Relaxed structures from a DFT study of these cases:
- a 2-atom Ag cluster on Si(100)-(2×1), with one H on each dimer atom
- a single Ag adatom on Si(100)-(2×1), with one H on each dimer atom
- a 3-atom Ag cluster on Si(100)-(2×1), with one H on each dimer atom
- a 4-atom Ag cluster on Si(100)-(2×1), with one H on each dimer atom
- a 5-atom Ag cluster on Si(100)-(2×1), with one H on each dimer atom
- a 6-atom Ag cluster on Si(100)-(2×1), with one H on each dimer atom

They can include metastable forms and reference structures, such as a clean host or a free molecule. Learned potentials proposed many of the starting structures, and made any amorphous part.

A slab (Ag3H24Si56, net moment 1 μB), relaxed in r2SCAN+rVV10 with the first 32 atoms held:
83
Lattice="10.8715 0 0 0 10.8715 0 0 0 28.8" pbc="T T F"
H 0.804 0.807 2.006
H 6.238 0.805 2
H 1.911 1.913 2.006
H 7.349 1.916 2
H 3.522 3.525 2.006
H 8.956 3.523 2
H 4.629 4.631 2.006
H 10.066 4.633 2
H 0.802 6.241 2
H 6.24 6.243 2.006
H 7.347 7.349 2.006
H 1.913 7.351 2
H 3.52 8.959 2
H 8.958 8.961 2.006
H 4.631 10.069 2
H 10.064 10.067 2.006
Si -0.001 0.001 2.928
Si 5.434 0.001 2.928
Si 2.716 2.719 2.928
Si 8.152 2.719 2.928
Si -0.001 5.437 2.928
Si 5.434 5.437 2.928
Si 2.716 8.155 2.928
Si 8.152 8.155 2.928
Si 4.076 1.36 4.287
Si 9.511 1.36 4.287
Si 1.358 4.078 4.287
Si 6.793 4.078 4.287
Si 4.076 6.796 4.287
Si 9.511 6.796 4.287
Si 1.358 9.514 4.287
Si 6.793 9.514 4.287
Si 8.132 0.022 5.647
Si 5.455 2.699 5.647
Si 10.853 2.742 5.644
Si 8.175 5.42 5.644
Si 2.694 5.46 5.643
Si 0.021 8.132 5.643
Si 5.413 8.17 5.637
Si 2.732 10.851 5.637
Si 1.348 1.346 6.928
Si 4.065 4.073 6.931
Si 6.779 6.786 6.928
Si 9.507 9.503 6.931
Si 6.797 1.363 7.082
Si 9.538 4.105 7.077
Si 1.363 6.801 7.072
Si 4.057 9.495 7.057
Si 2.713 2.699 8.244
Si 8.131 8.151 8.243
Si 5.418 5.431 8.256
Si 10.864 10.857 8.255
Si 8.181 2.748 8.446
Si 5.41 10.848 8.434
Si 0.021 5.459 8.507
Si 2.703 8.141 8.488
Si 9.588 1.322 9.704
Si 4.003 1.385 9.701
Si 6.756 4.154 9.704
Si 6.819 9.441 9.701
Si 1.47 3.991 9.796
Si 4.136 6.704 9.804
Si 9.424 6.909 9.794
Si 1.266 9.575 9.803
Si 5.047 3.101 10.9
Si 8.535 10.484 10.9
Si 2.231 0.488 10.973
Si 0.511 2.182 10.973
Si 3.362 4.781 10.989
Si 7.616 5.949 10.972
Si 5.922 7.669 10.973
Si 10.215 8.799 10.989
Ag 1.911 7.354 11.152
Ag 10.711 5.281 11.399
H 8.145 0.005 12.288
H 5.439 2.711 12.288
H 2.622 0.133 12.37
H 0.125 2.514 12.381
H 3.109 5.019 12.44
H 7.948 5.563 12.381
H 5.567 8.06 12.371
H 10.452 8.546 12.44
Ag 0.999 6.415 13.478

A slab (Ag3H24Si56, net moment 1 μB), relaxed in r2SCAN+rVV10 with the first 32 atoms held:
83
Lattice="10.8715 0 0 0 10.8715 0 0 0 28.8" pbc="T T F"
H 0.804 0.807 2.006
H 6.238 0.805 2
H 1.911 1.913 2.006
H 7.349 1.916 2
H 3.522 3.525 2.006
H 8.956 3.523 2
H 4.629 4.631 2.006
H 10.066 4.633 2
H 0.802 6.241 2
H 6.24 6.243 2.006
H 7.347 7.349 2.006
H 1.913 7.351 2
H 3.52 8.959 2
H 8.958 8.961 2.006
H 4.631 10.069 2
H 10.064 10.067 2.006
Si -0.001 0.001 2.928
Si 5.434 0.001 2.928
Si 2.716 2.719 2.928
Si 8.152 2.719 2.928
Si -0.001 5.437 2.928
Si 5.434 5.437 2.928
Si 2.716 8.155 2.928
Si 8.152 8.155 2.928
Si 4.076 1.36 4.287
Si 9.511 1.36 4.287
Si 1.358 4.078 4.287
Si 6.793 4.078 4.287
Si 4.076 6.796 4.287
Si 9.511 6.796 4.287
Si 1.358 9.514 4.287
Si 6.793 9.514 4.287
Si 8.131 0.022 5.647
Si 5.455 2.698 5.647
Si 10.854 2.742 5.641
Si 8.175 5.421 5.641
Si 2.695 5.459 5.645
Si 0.021 8.133 5.644
Si 5.412 8.171 5.641
Si 2.733 10.85 5.641
Si 1.358 1.361 6.925
Si 4.074 4.079 6.928
Si 6.794 6.796 6.926
Si 9.513 9.512 6.928
Si 6.793 1.36 7.081
Si 9.533 4.099 7.065
Si 1.357 6.796 7.072
Si 4.055 9.493 7.066
Si 10.866 0.007 8.244
Si 2.72 2.715 8.246
Si 5.44 5.432 8.244
Si 8.149 8.158 8.246
Si 8.179 2.746 8.439
Si 5.408 10.847 8.44
Si 0.016 5.454 8.493
Si 2.699 8.138 8.493
Si 9.585 1.331 9.7
Si 4.002 1.391 9.701
Si 6.764 4.151 9.7
Si 6.824 9.44 9.701
Si 1.457 4.001 9.791
Si 4.157 6.695 9.789
Si 9.434 6.895 9.791
Si 1.256 9.595 9.789
Si 5.048 3.106 10.894
Si 8.539 10.486 10.894
Si 2.214 0.515 10.97
Si 0.5 2.208 10.97
Si 3.367 4.788 10.975
Si 7.641 5.938 10.97
Si 5.949 7.652 10.97
Si 10.221 8.805 10.975
Ag 0.331 5.769 11.368
Ag 2.395 7.833 11.352
H 8.152 0.002 12.284
H 5.436 2.718 12.284
H 2.605 0.158 12.367
H 0.108 2.564 12.367
H 3.123 5.034 12.425
H 7.997 5.546 12.367
H 5.591 8.043 12.367
H 10.467 8.561 12.425
Ag 1.374 6.812 13.569

A slab (Ag3H24Si56, net moment 0.9 μB), relaxed in PBEsol with the first 32 atoms held:
83
Lattice="10.8715 0 0 0 10.8715 0 0 0 28.8" pbc="T T F"
H 0.804 0.807 2.006
H 6.238 0.805 2
H 1.911 1.913 2.006
H 7.349 1.916 2
H 3.522 3.525 2.006
H 8.956 3.523 2
H 4.629 4.631 2.006
H 10.066 4.633 2
H 0.802 6.241 2
H 6.24 6.243 2.006
H 7.347 7.349 2.006
H 1.913 7.351 2
H 3.52 8.959 2
H 8.958 8.961 2.006
H 4.631 10.069 2
H 10.064 10.067 2.006
Si -0.001 0.001 2.928
Si 5.434 0.001 2.928
Si 2.716 2.719 2.928
Si 8.152 2.719 2.928
Si -0.001 5.437 2.928
Si 5.434 5.437 2.928
Si 2.716 8.155 2.928
Si 8.152 8.155 2.928
Si 4.076 1.36 4.287
Si 9.511 1.36 4.287
Si 1.358 4.078 4.287
Si 6.793 4.078 4.287
Si 4.076 6.796 4.287
Si 9.511 6.796 4.287
Si 1.358 9.514 4.287
Si 6.793 9.514 4.287
Si 8.139 0.016 5.643
Si 5.45 2.705 5.644
Si 10.845 2.737 5.642
Si 8.169 5.411 5.642
Si 2.705 5.461 5.626
Si 0.023 8.143 5.627
Si 5.413 8.172 5.642
Si 2.733 10.851 5.642
Si 1.351 1.357 6.93
Si 4.09 4.112 6.928
Si 6.79 6.79 6.929
Si 9.546 9.528 6.929
Si 1.389 6.826 7.029
Si 6.768 1.334 7.058
Si 9.508 4.074 7.073
Si 4.068 9.506 7.061
Si 2.696 2.761 8.202
Si 8.192 8.137 8.203
Si 5.422 5.475 8.296
Si 0.036 10.862 8.297
Si 8.123 2.688 8.436
Si 0.032 5.471 8.398
Si 2.728 8.168 8.483
Si 5.413 10.852 8.476
Si 9.555 1.304 9.715
Si 3.973 1.465 9.681
Si 1.429 4.069 9.666
Si 6.74 4.124 9.71
Si 9.502 6.869 9.664
Si 6.896 9.414 9.684
Si 4.147 6.8 9.84
Si 1.358 9.587 9.84
Si 2.09 0.696 10.939
Si 0.401 2.367 10.888
Si 4.887 3.28 10.901
Si 3.189 4.963 10.948
Si 7.803 5.838 10.886
Si 6.13 7.521 10.93
Si 10.394 8.629 10.948
Si 8.705 10.324 10.908
Ag 3.809 9.289 11.047
Ag 4.517 0.901 12.165
Ag 6.288 9.871 12.197
H 0.032 2.758 12.294
H 8.192 5.469 12.293
H 2.38 0.54 12.446
H 5.198 2.83 12.367
H 2.794 5.25 12.371
H 5.979 7.815 12.447
H 10.684 8.23 12.37
H 8.25 10.625 12.367

A slab (Ag3H24Si56, net moment 1 μB), relaxed in rev-vdW-DF2 with the first 32 atoms held:
83
Lattice="10.8715 0 0 0 10.8715 0 0 0 28.8" pbc="T T F"
H 0.804 0.807 2.006
H 6.238 0.805 2
H 1.911 1.913 2.006
H 7.349 1.916 2
H 3.522 3.525 2.006
H 8.956 3.523 2
H 4.629 4.631 2.006
H 10.066 4.633 2
H 0.802 6.241 2
H 6.24 6.243 2.006
H 7.347 7.349 2.006
H 1.913 7.351 2
H 3.52 8.959 2
H 8.958 8.961 2.006
H 4.631 10.069 2
H 10.064 10.067 2.006
Si -0.001 0.001 2.928
Si 5.434 0.001 2.928
Si 2.716 2.719 2.928
Si 8.152 2.719 2.928
Si -0.001 5.437 2.928
Si 5.434 5.437 2.928
Si 2.716 8.155 2.928
Si 8.152 8.155 2.928
Si 4.076 1.36 4.287
Si 9.511 1.36 4.287
Si 1.358 4.078 4.287
Si 6.793 4.078 4.287
Si 4.076 6.796 4.287
Si 9.511 6.796 4.287
Si 1.358 9.514 4.287
Si 6.793 9.514 4.287
Si 2.706 5.457 5.64
Si 0.019 8.144 5.64
Si 8.133 0.015 5.658
Si 5.449 2.699 5.658
Si 10.849 2.734 5.655
Si 8.167 5.416 5.655
Si 5.413 8.177 5.658
Si 2.738 10.852 5.659
Si 1.358 1.358 6.957
Si 4.088 4.102 6.952
Si 1.392 6.829 7.047
Si 6.791 6.797 6.956
Si 9.536 9.526 6.953
Si 6.758 1.323 7.093
Si 9.506 4.073 7.09
Si 4.079 9.518 7.1
Si 2.708 2.75 8.259
Si 5.418 5.474 8.316
Si 8.18 8.149 8.257
Si 0.035 10.857 8.319
Si 0.034 5.473 8.418
Si 8.119 2.682 8.461
Si 2.733 8.174 8.513
Si 5.412 10.851 8.559
Si 9.555 1.302 9.745
Si 1.425 4.08 9.707
Si 6.739 4.124 9.737
Si 9.514 6.867 9.705
Si 3.969 1.466 9.79
Si 6.899 9.409 9.79
Si 4.152 6.806 9.876
Si 1.365 9.593 9.88
Si 0.374 2.393 10.942
Si 7.829 5.811 10.937
Si 2.054 0.7 11.017
Si 4.894 3.309 10.976
Si 3.177 4.991 11.006
Si 6.133 7.486 11.005
Si 10.419 8.619 11.007
Si 8.73 10.331 10.985
Ag 3.74 9.226 11.343
H 10.851 2.794 12.337
H 8.225 5.418 12.334
Ag 4.536 0.907 12.356
H 5.232 2.929 12.437
H 2.773 5.292 12.423
H 10.723 8.208 12.422
Ag 6.284 9.848 12.413
H 8.337 10.658 12.438
H 2.271 0.522 12.52
H 5.963 7.702 12.52

A slab (Ag3H24Si56), relaxed in PBEsol with the first 32 atoms held:
83
Lattice="10.8715 0 0 0 10.8715 0 0 0 28.8" pbc="T T F"
H 0.804 0.807 2.006
H 6.238 0.805 2
H 1.911 1.913 2.006
H 7.349 1.916 2
H 3.522 3.525 2.006
H 8.956 3.523 2
H 4.629 4.631 2.006
H 10.066 4.633 2
H 0.802 6.241 2
H 6.24 6.243 2.006
H 7.347 7.349 2.006
H 1.913 7.351 2
H 3.52 8.959 2
H 8.958 8.961 2.006
H 4.631 10.069 2
H 10.064 10.067 2.006
Si -0.001 0.001 2.928
Si 5.434 0.001 2.928
Si 2.716 2.719 2.928
Si 8.152 2.719 2.928
Si -0.001 5.437 2.928
Si 5.434 5.437 2.928
Si 2.716 8.155 2.928
Si 8.152 8.155 2.928
Si 4.076 1.36 4.287
Si 9.511 1.36 4.287
Si 1.358 4.078 4.287
Si 6.793 4.078 4.287
Si 4.076 6.796 4.287
Si 9.511 6.796 4.287
Si 1.358 9.514 4.287
Si 6.793 9.514 4.287
Si 8.129 0.025 5.644
Si 5.458 2.695 5.644
Si 10.853 2.742 5.636
Si 8.175 5.42 5.636
Si 2.694 5.46 5.636
Si 0.021 8.132 5.636
Si 5.412 8.172 5.637
Si 2.734 10.851 5.637
Si 1.358 1.361 6.918
Si 4.074 4.079 6.919
Si 6.794 6.796 6.918
Si 9.513 9.512 6.919
Si 6.793 1.36 7.078
Si 9.531 4.098 7.06
Si 1.358 6.796 7.055
Si 4.056 9.494 7.06
Si 10.862 0.009 8.235
Si 2.724 2.712 8.237
Si 5.442 5.429 8.235
Si 8.146 8.162 8.237
Si 8.177 2.744 8.432
Si 5.41 10.848 8.433
Si 0.016 5.455 8.477
Si 2.699 8.137 8.477
Si 9.585 1.328 9.69
Si 4.002 1.393 9.69
Si 6.761 4.152 9.69
Si 6.826 9.44 9.69
Si 1.455 3.997 9.773
Si 4.16 6.697 9.771
Si 9.43 6.893 9.773
Si 1.259 9.598 9.771
Si 2.214 0.517 10.95
Si 0.5 2.205 10.95
Si 5.034 3.12 10.879
Si 7.638 5.939 10.95
Si 5.95 7.652 10.95
Si 8.553 10.472 10.88
Si 3.352 4.802 10.958
Si 10.235 8.791 10.958
Ag 0.342 5.78 11.246
Ag 2.382 7.82 11.239
H 5.418 2.735 12.283
H 8.169 10.857 12.283
H 2.599 0.159 12.361
H 0.115 2.561 12.361
H 3.096 5.06 12.42
H 7.994 5.553 12.361
H 5.593 8.037 12.361
H 10.493 8.534 12.42
Ag 1.367 6.805 13.448

A slab (Ag3H24Si56), relaxed in rev-vdW-DF2 with the first 32 atoms held:
83
Lattice="10.8715 0 0 0 10.8715 0 0 0 28.8" pbc="T T F"
H 0.804 0.807 2.006
H 6.238 0.805 2
H 1.911 1.913 2.006
H 7.349 1.916 2
H 3.522 3.525 2.006
H 8.956 3.523 2
H 4.629 4.631 2.006
H 10.066 4.633 2
H 0.802 6.241 2
H 6.24 6.243 2.006
H 7.347 7.349 2.006
H 1.913 7.351 2
H 3.52 8.959 2
H 8.958 8.961 2.006
H 4.631 10.069 2
H 10.064 10.067 2.006
Si -0.001 0.001 2.928
Si 5.434 0.001 2.928
Si 2.716 2.719 2.928
Si 8.152 2.719 2.928
Si -0.001 5.437 2.928
Si 5.434 5.437 2.928
Si 2.716 8.155 2.928
Si 8.152 8.155 2.928
Si 4.076 1.36 4.287
Si 9.511 1.36 4.287
Si 1.358 4.078 4.287
Si 6.793 4.078 4.287
Si 4.076 6.796 4.287
Si 9.511 6.796 4.287
Si 1.358 9.514 4.287
Si 6.793 9.514 4.287
Si 10.855 2.742 5.65
Si 8.175 5.422 5.65
Si 8.132 0.021 5.657
Si 5.455 2.699 5.657
Si 2.695 5.459 5.653
Si 0.021 8.133 5.653
Si 5.412 8.17 5.65
Si 2.732 10.85 5.65
Si 1.358 1.361 6.945
Si 4.072 4.08 6.949
Si 6.794 6.796 6.945
Si 9.514 9.511 6.948
Si 6.793 1.36 7.096
Si 9.537 4.104 7.082
Si 1.358 6.796 7.088
Si 4.05 9.488 7.083
Si 10.867 0.007 8.274
Si 2.719 2.715 8.276
Si 5.44 5.434 8.274
Si 8.148 8.157 8.276
Si 8.182 2.748 8.457
Si 0.02 5.459 8.525
Si 2.695 8.133 8.526
Si 5.405 10.844 8.457
Si 9.584 1.335 9.73
Si 4.003 1.386 9.73
Si 6.769 4.151 9.73
Si 6.819 9.441 9.73
Si 1.457 4.004 9.834
Si 4.153 6.695 9.832
Si 9.437 6.895 9.834
Si 1.256 9.592 9.832
Si 5.059 3.095 10.932
Si 8.528 10.497 10.932
Si 2.219 0.513 11.014
Si 0.495 2.209 11.014
Si 3.373 4.781 11.022
Si 7.642 5.934 11.014
Si 5.947 7.657 11.014
Si 10.214 8.812 11.022
Ag 0.323 5.761 11.442
Ag 2.401 7.84 11.43
H 8.133 0.021 12.329
H 5.454 2.7 12.329
H 2.617 0.163 12.422
H 0.096 2.558 12.422
H 7.991 5.535 12.422
H 5.596 8.055 12.422
H 3.133 5.023 12.482
H 10.456 8.572 12.482
Ag 1.371 6.809 13.677

A slab (Ag4H24Si56), relaxed in r2SCAN+rVV10 with the first 32 atoms held:
84
Lattice="10.8715 0 0 0 10.8715 0 0 0 28.8" pbc="T T F"
H 0.804 0.807 2.006
H 6.238 0.805 2
H 1.911 1.913 2.006
H 7.349 1.916 2
H 3.522 3.525 2.006
H 8.956 3.523 2
H 4.629 4.631 2.006
H 10.066 4.633 2
H 0.802 6.241 2
H 6.24 6.243 2.006
H 7.347 7.349 2.006
H 1.913 7.351 2
H 3.52 8.959 2
H 8.958 8.961 2.006
H 4.631 10.069 2
H 10.064 10.067 2.006
Si -0.001 0.001 2.928
Si 5.434 0.001 2.928
Si 2.716 2.719 2.928
Si 8.152 2.719 2.928
Si -0.001 5.437 2.928
Si 5.434 5.437 2.928
Si 2.716 8.155 2.928
Si 8.152 8.155 2.928
Si 4.076 1.36 4.287
Si 9.511 1.36 4.287
Si 1.358 4.078 4.287
Si 6.793 4.078 4.287
Si 4.076 6.796 4.287
Si 9.511 6.796 4.287
Si 1.358 9.514 4.287
Si 6.793 9.514 4.287
Si 8.135 0.016 5.64
Si 5.451 2.699 5.64
Si 10.855 2.735 5.646
Si 8.171 5.42 5.645
Si 2.701 5.463 5.645
Si 0.022 8.139 5.646
Si 5.41 8.172 5.641
Si 2.732 10.853 5.642
Si 1.366 1.362 6.935
Si 4.071 4.075 6.923
Si 6.795 6.804 6.928
Si 9.51 9.511 6.929
Si 6.773 1.336 7.057
Si 9.515 4.079 7.066
Si 1.384 6.823 7.077
Si 4.062 9.505 7.06
Si 5.444 5.425 8.237
Si 2.742 2.704 8.257
Si 8.127 8.183 8.256
Si 0.005 10.865 8.25
Si 8.14 2.696 8.427
Si 0.024 5.457 8.438
Si 2.732 8.175 8.522
Si 5.407 10.847 8.464
Si 9.562 1.302 9.682
Si 1.42 4.018 9.686
Si 6.738 4.11 9.681
Si 4.175 6.724 9.749
Si 9.445 6.851 9.665
Si 4.028 1.38 9.795
Si 6.805 9.468 9.806
Si 1.294 9.601 9.797
Si 0.427 2.286 10.903
Si 4.981 3.188 10.944
Si 3.257 4.85 10.897
Si 7.728 5.849 10.891
Si 10.268 8.679 10.887
Si 8.628 10.422 10.942
Si 2.141 0.613 10.964
Si 6.062 7.556 10.957
Ag 5.856 0.356 11.614
H 0.047 2.668 12.295
H 8.117 5.477 12.283
H 2.416 0.401 12.441
H 5.343 2.932 12.374
H 2.921 5.149 12.373
Ag 3.614 7.063 12.351
H 5.813 7.785 12.432
H 10.439 8.299 12.393
H 8.377 10.778 12.377
Ag 1.454 8.522 12.484
Ag 3.879 9.715 12.509

A slab (Ag4H24Si56), relaxed in r2SCAN+rVV10 with the first 32 atoms held:
84
Lattice="10.8715 0 0 0 10.8715 0 0 0 28.8" pbc="T T F"
H 0.804 0.807 2.006
H 6.238 0.805 2
H 1.911 1.913 2.006
H 7.349 1.916 2
H 3.522 3.525 2.006
H 8.956 3.523 2
H 4.629 4.631 2.006
H 10.066 4.633 2
H 0.802 6.241 2
H 6.24 6.243 2.006
H 7.347 7.349 2.006
H 1.913 7.351 2
H 3.52 8.959 2
H 8.958 8.961 2.006
H 4.631 10.069 2
H 10.064 10.067 2.006
Si -0.001 0.001 2.928
Si 5.434 0.001 2.928
Si 2.716 2.719 2.928
Si 8.152 2.719 2.928
Si -0.001 5.437 2.928
Si 5.434 5.437 2.928
Si 2.716 8.155 2.928
Si 8.152 8.155 2.928
Si 4.076 1.36 4.287
Si 9.511 1.36 4.287
Si 1.358 4.078 4.287
Si 6.793 4.078 4.287
Si 4.076 6.796 4.287
Si 9.511 6.796 4.287
Si 1.358 9.514 4.287
Si 6.793 9.514 4.287
Si 8.133 0.017 5.64
Si 5.45 2.701 5.641
Si 10.853 2.737 5.645
Si 8.168 5.421 5.646
Si 2.7 5.461 5.646
Si 0.024 8.139 5.645
Si 5.414 8.17 5.641
Si 2.733 10.849 5.641
Si 1.365 1.36 6.929
Si 4.073 4.078 6.928
Si 6.794 6.803 6.933
Si 9.51 9.51 6.925
Si 6.771 1.339 7.057
Si 9.513 4.082 7.066
Si 1.385 6.823 7.077
Si 4.065 9.5 7.06
Si 10.863 0.007 8.242
Si 5.43 5.44 8.249
Si 2.744 2.696 8.254
Si 8.135 8.18 8.255
Si 8.133 2.705 8.428
Si 0.02 5.461 8.439
Si 2.736 8.171 8.524
Si 5.408 10.845 8.462
Si 9.549 1.306 9.683
Si 1.413 4.01 9.668
Si 6.737 4.126 9.683
Si 9.447 6.855 9.68
Si 4.028 1.372 9.799
Si 4.166 6.731 9.791
Si 6.81 9.466 9.793
Si 1.289 9.611 9.764
Si 0.418 2.289 10.895
Si 4.986 3.188 10.94
Si 3.245 4.83 10.885
Si 7.718 5.865 10.903
Si 10.272 8.693 10.89
Si 8.618 10.422 10.941
Si 2.129 0.622 10.965
Si 6.046 7.58 10.968
Ag 5.827 0.434 11.609
H 0.043 2.681 12.286
H 8.105 5.486 12.294
H 2.38 0.386 12.433
H 5.341 2.936 12.374
H 2.873 5.027 12.388
Ag 3.218 6.916 12.449
H 5.822 7.859 12.436
H 10.54 8.343 12.377
Ag 1.564 8.931 12.376
H 8.364 10.78 12.373
Ag 4.193 9.424 12.481

A slab (Ag4H24Si56), relaxed in r2SCAN+rVV10 with the first 32 atoms held:
84
Lattice="10.8715 0 0 0 10.8715 0 0 0 28.8" pbc="T T F"
H 0.804 0.807 2.006
H 6.238 0.805 2
H 1.911 1.913 2.006
H 7.349 1.916 2
H 3.522 3.525 2.006
H 8.956 3.523 2
H 4.629 4.631 2.006
H 10.066 4.633 2
H 0.802 6.241 2
H 6.24 6.243 2.006
H 7.347 7.349 2.006
H 1.913 7.351 2
H 3.52 8.959 2
H 8.958 8.961 2.006
H 4.631 10.069 2
H 10.064 10.067 2.006
Si -0.001 0.001 2.928
Si 5.434 0.001 2.928
Si 2.716 2.719 2.928
Si 8.152 2.719 2.928
Si -0.001 5.437 2.928
Si 5.434 5.437 2.928
Si 2.716 8.155 2.928
Si 8.152 8.155 2.928
Si 4.076 1.36 4.287
Si 9.511 1.36 4.287
Si 1.358 4.078 4.287
Si 6.793 4.078 4.287
Si 4.076 6.796 4.287
Si 9.511 6.796 4.287
Si 1.358 9.514 4.287
Si 6.793 9.514 4.287
Si 8.136 0.021 5.642
Si 5.454 2.703 5.642
Si 10.846 2.737 5.644
Si 8.17 5.413 5.644
Si 2.697 5.456 5.648
Si 0.018 8.135 5.648
Si 5.415 8.177 5.64
Si 2.739 10.854 5.64
Si 1.368 1.369 6.919
Si 4.071 4.068 6.93
Si 6.803 6.806 6.92
Si 9.502 9.509 6.93
Si 6.784 1.351 7.06
Si 9.498 4.065 7.076
Si 1.356 6.794 7.076
Si 4.092 9.53 7.064
Si 5.426 5.457 8.224
Si 0.019 10.864 8.224
Si 2.732 2.698 8.259
Si 8.132 8.17 8.259
Si 2.733 8.171 8.447
Si 5.449 0.015 8.48
Si 8.132 2.698 8.481
Si 10.853 5.42 8.457
Si 1.411 4 9.691
Si 4.135 6.745 9.702
Si 9.433 6.849 9.691
Si 1.307 9.573 9.702
Si 9.595 1.234 9.754
Si 4.044 1.416 9.801
Si 6.668 4.161 9.754
Si 6.849 9.482 9.801
Si 0.535 2.207 10.944
Si 3.147 4.995 10.907
Si 7.64 5.974 10.944
Si 10.428 8.585 10.907
Si 2.218 0.475 10.954
Si 4.835 3.295 10.973
Si 5.908 7.656 10.954
Si 8.728 10.273 10.973
Ag 8.456 3.022 11.252
Ag 5.001 10.438 11.564
H 2.761 5.385 12.296
H 10.819 8.2 12.296
H 2.503 0.098 12.378
H 0.234 2.569 12.364
H 5.16 3.016 12.411
H 8.002 5.673 12.364
H 5.532 7.942 12.377
H 8.449 10.598 12.411
Ag 6.727 1.293 12.568
Ag 8.379 2.95 13.87

A slab (Ag4H24Si56), relaxed in r2SCAN+rVV10 with the first 32 atoms held:
84
Lattice="10.8715 0 0 0 10.8715 0 0 0 28.8" pbc="T T F"
H 0.804 0.807 2.006
H 6.238 0.805 2
H 1.911 1.913 2.006
H 7.349 1.916 2
H 3.522 3.525 2.006
H 8.956 3.523 2
H 4.629 4.631 2.006
H 10.066 4.633 2
H 0.802 6.241 2
H 6.24 6.243 2.006
H 7.347 7.349 2.006
H 1.913 7.351 2
H 3.52 8.959 2
H 8.958 8.961 2.006
H 4.631 10.069 2
H 10.064 10.067 2.006
Si -0.001 0.001 2.928
Si 5.434 0.001 2.928
Si 2.716 2.719 2.928
Si 8.152 2.719 2.928
Si -0.001 5.437 2.928
Si 5.434 5.437 2.928
Si 2.716 8.155 2.928
Si 8.152 8.155 2.928
Si 4.076 1.36 4.287
Si 9.511 1.36 4.287
Si 1.358 4.078 4.287
Si 6.793 4.078 4.287
Si 4.076 6.796 4.287
Si 9.511 6.796 4.287
Si 1.358 9.514 4.287
Si 6.793 9.514 4.287
Si 8.131 0.017 5.647
Si 5.45 2.695 5.645
Si 10.851 2.735 5.645
Si 8.166 5.422 5.647
Si 2.7 5.458 5.64
Si 0.016 8.14 5.64
Si 5.417 8.175 5.643
Si 2.742 10.854 5.642
Si 1.357 1.349 6.93
Si 4.081 4.084 6.927
Si 6.783 6.795 6.939
Si 9.515 9.517 6.934
Si 6.769 1.335 7.078
Si 9.506 4.077 7.068
Si 1.379 6.821 7.058
Si 4.087 9.521 7.067
Si 2.708 2.73 8.235
Si 5.402 5.459 8.265
Si 8.143 8.166 8.251
Si 0.034 10.836 8.263
Si 8.127 2.7 8.443
Si 0.012 5.46 8.426
Si 2.743 8.177 8.47
Si 5.421 10.854 8.518
Si 9.582 1.301 9.667
Si 3.972 1.432 9.749
Si 1.416 4.046 9.683
Si 6.726 4.139 9.691
Si 9.459 6.857 9.682
Si 4.123 6.779 9.816
Si 6.856 9.426 9.802
Si 1.349 9.556 9.828
Si 0.423 2.312 10.894
Si 4.891 3.298 10.899
Si 3.175 4.958 10.949
Si 7.727 5.87 10.906
Si 10.386 8.606 10.949
Si 8.755 10.349 10.89
Si 2.087 0.611 10.961
Si 6.02 7.541 10.975
Ag 2.296 7.805 11.646
H 0.03 2.686 12.286
H 8.114 5.487 12.297
H 2.349 0.395 12.437
Ag 4.531 1.079 12.358
H 5.231 2.999 12.373
H 2.805 5.206 12.379
H 10.62 8.243 12.384
Ag 6.678 10.47 12.446
H 8.575 10.737 12.391
H 5.753 7.757 12.451
Ag 4.251 9.302 12.578

A slab (Ag4H24Si56), relaxed in r2SCAN+rVV10 with the first 32 atoms held:
84
Lattice="10.8715 0 0 0 10.8715 0 0 0 28.8" pbc="T T F"
H 0.804 0.807 2.006
H 6.238 0.805 2
H 1.911 1.913 2.006
H 7.349 1.916 2
H 3.522 3.525 2.006
H 8.956 3.523 2
H 4.629 4.631 2.006
H 10.066 4.633 2
H 0.802 6.241 2
H 6.24 6.243 2.006
H 7.347 7.349 2.006
H 1.913 7.351 2
H 3.52 8.959 2
H 8.958 8.961 2.006
H 4.631 10.069 2
H 10.064 10.067 2.006
Si -0.001 0.001 2.928
Si 5.434 0.001 2.928
Si 2.716 2.719 2.928
Si 8.152 2.719 2.928
Si -0.001 5.437 2.928
Si 5.434 5.437 2.928
Si 2.716 8.155 2.928
Si 8.152 8.155 2.928
Si 4.076 1.36 4.287
Si 9.511 1.36 4.287
Si 1.358 4.078 4.287
Si 6.793 4.078 4.287
Si 4.076 6.796 4.287
Si 9.511 6.796 4.287
Si 1.358 9.514 4.287
Si 6.793 9.514 4.287
Si 8.13 0.017 5.647
Si 5.45 2.694 5.645
Si 10.851 2.735 5.645
Si 8.166 5.423 5.647
Si 2.7 5.457 5.639
Si 0.016 8.14 5.64
Si 5.418 8.175 5.643
Si 2.742 10.854 5.642
Si 1.358 1.35 6.929
Si 4.08 4.082 6.926
Si 6.783 6.796 6.94
Si 9.514 9.516 6.933
Si 6.768 1.334 7.079
Si 9.506 4.077 7.068
Si 1.379 6.821 7.058
Si 4.089 9.521 7.067
Si 2.708 2.731 8.237
Si 5.402 5.458 8.264
Si 8.143 8.167 8.254
Si 0.033 10.837 8.259
Si 8.126 2.7 8.443
Si 0.012 5.461 8.426
Si 2.743 8.177 8.466
Si 5.42 10.853 8.521
Si 9.582 1.301 9.666
Si 1.416 4.047 9.684
Si 6.725 4.138 9.693
Si 9.459 6.857 9.685
Si 3.972 1.433 9.752
Si 4.124 6.777 9.813
Si 6.857 9.427 9.807
Si 1.348 9.559 9.821
Si 0.422 2.312 10.894
Si 4.89 3.298 10.904
Si 7.727 5.869 10.908
Si 10.389 8.607 10.948
Si 8.759 10.35 10.892
Si 2.083 0.611 10.961
Si 3.176 4.96 10.95
Si 6.02 7.539 10.973
Ag 2.298 7.805 11.623
H 0.027 2.683 12.286
H 8.11 5.486 12.3
H 2.336 0.386 12.438
Ag 4.509 1.065 12.355
H 5.227 2.995 12.376
H 2.807 5.211 12.38
H 10.633 8.247 12.383
Ag 6.686 10.502 12.45
H 8.584 10.741 12.393
H 5.75 7.745 12.453
Ag 4.281 9.282 12.537
